Orthorhombic Ca6PtAg from first principles

The starting structure is a guess, made by putting other elements into another crystal's structure, and relaxing or resizing it with learned potentials.

The geometry is from r2SCAN (our DFT code, 500 eV cutoff) under symmetry constraints. Values from the hybrid HSE06 (our DFT code), PBEsol (our DFT code) and the hybrid HSE12+SOC (our DFT code) follow a separate relaxation.

Computing times, on virtual CPUs of a shared AMD EPYC server
Method | k-points | One run
r2SCAN (our DFT code) | 4×10×10 | 3.7 min on 1 CPU
PBEsol (our DFT code) | 4×10×10 | 1.8 min on 1 CPU
TM (VASP) | 4×10×10 | not given
r2SCAN+SOC (our DFT code) | 4×10×10 | 2.2 min on 4 CPUs
HSE06 (our DFT code) | 3×8×8 | 64 s on 8 CPUs
HSE12+SOC (our DFT code) | 3×8×8 | 7.4 min on 16 CPUs
One run is the wall time to compute the 8-atom cell from scratch, at fixed geometry with those k-points, plus any analysis of its bands, orbitals and charges, which differs between methods.

HSE06 tends to make a metal's bands too wide and its moments too large, so a GGA is often nearer to measurement. HSE12+SOC tends to make a metal's bands too wide and its moments too large, so a GGA is often nearer to measurement. HSE12 is a refit of the screened hybrid HSE06, with more exact exchange. The density of states is a broadened average over interpolated bands, and can be 20% or more from the value at the Fermi level itself. The k-mesh alone can make changes of about 3% in the density of states, so its trend here is hardly resolved.

The crystal is orthorhombic, Amm2 (No. 38), with a = 9.562 Å, b = 4.168 Å, c = 13.017 Å. Its sites are Ca 2a (0, 0, 0.9990), 2b (1/2, 0, 0.1499), 4c (0.176, 0, 0.7312), 4c (0.304, 0, 0.4361); Ag 2b (1/2, 0, 0.8293); Pt 2a (0, 0, 0.3402).

At 0 K, r2SCAN finds no imaginary vibration at the zone centre.

Formation energy (eV/atom): r2SCAN gives −0.402, HSE06 gives −0.382, PBEsol gives −0.375
Volume per atom (Å³): r2SCAN gives 32.43, HSE06 gives 33.36, PBEsol gives 31.03, HSE12+SOC gives 33.47
Bulk modulus (GPa): HSE06 gives 24, PBEsol gives 27
Density of states at E_F (states/eV per atom): r2SCAN gives 0.72, HSE06 gives 0.60, PBEsol gives 0.79, HSE12+SOC gives 0.55
Shear modulus (GPa): HSE06 gives 10, PBEsol gives 13
Debye temperature from elasticity (K): HSE06 gives 178, PBEsol gives 197
Highest phonon at Γ (cm⁻¹): r2SCAN gives 196, HSE06 gives 187, PBEsol gives 197

It has no band gap in r2SCAN. It has none in HSE06 or HSE12+SOC either.